Relaxed point defects in NbTa2B6 (P6/mmm)

Each is one defect in a periodic cell, named by the atoms that it adds and removes. Nearby atoms may have rearranged, and its site needn't be the most stable one. Unless it was free, the lattice is the bulk crystal's, which may come from another functional.

One interstitial H atom (B36HNb6Ta12), relaxed in PBEsol with the lattice free:
55
Lattice="2.6776 4.6377 13.1944 0.0001 0.0001 19.7916 2.6769 -4.6375 -26.3888" pbc="T T T"
B 1.786 -3.086 -14.867
B 1.787 -3.083 -11.56
Ta 2.681 -1.539 -9.904
B 1.786 -3.078 -8.27
B 0.897 -1.541 -8.26
B 3.573 0.005 -8.266
Ta 2.682 -1.539 -6.614
B 1.788 -3.08 -4.963
B 0.899 -1.542 -4.965
B 3.573 0.005 -4.957
Ta 2.686 -1.538 -3.319
B 1.793 -3.082 -1.672
B 0.913 -1.541 -1.689
B 1.798 0.007 -1.673
B 3.573 0.006 -1.663
Ta 2.682 -1.539 -0.018
B 1.79 -3.082 1.634
B 0.899 -1.542 1.638
B 1.796 0.008 1.635
B 3.572 0.007 1.632
Ta 2.68 -1.538 3.276
Nb 0.007 0.009 3.29
Ta 2.681 1.556 3.279
B 0.897 -1.542 4.929
B 1.79 0.011 4.925
B 3.566 0.02 4.908
B 0.9 1.557 4.934
Ta 2.64 -1.539 6.584
Nb 0.005 0.007 6.581
Ta 2.683 1.552 6.579
B 0.897 -1.541 8.237
B 1.792 0.009 8.231
B 3.572 0.007 8.235
B 0.9 1.556 8.23
Nb 0.004 0.005 9.874
Ta 2.685 1.551 9.873
B 1.791 0.003 11.522
B 0.893 1.544 11.506
B 1.79 3.097 11.455
H 1.794 3.105 12.982
Nb 0.006 0.008 13.178
Ta 2.704 1.516 13.181
B 1.793 0.005 14.829
B 0.9 1.557 14.832
B 1.789 3.096 14.893
Nb 0.007 0.009 16.466
Ta 2.684 1.551 16.485
B 0.9 1.557 18.123
B 1.789 3.096 18.129
Nb 0.025 0.042 19.781
Ta 2.683 1.552 19.775
B 0.901 1.558 21.431
B 1.789 3.096 21.426
B 1.789 3.097 24.723
B 1.789 3.096 28.015
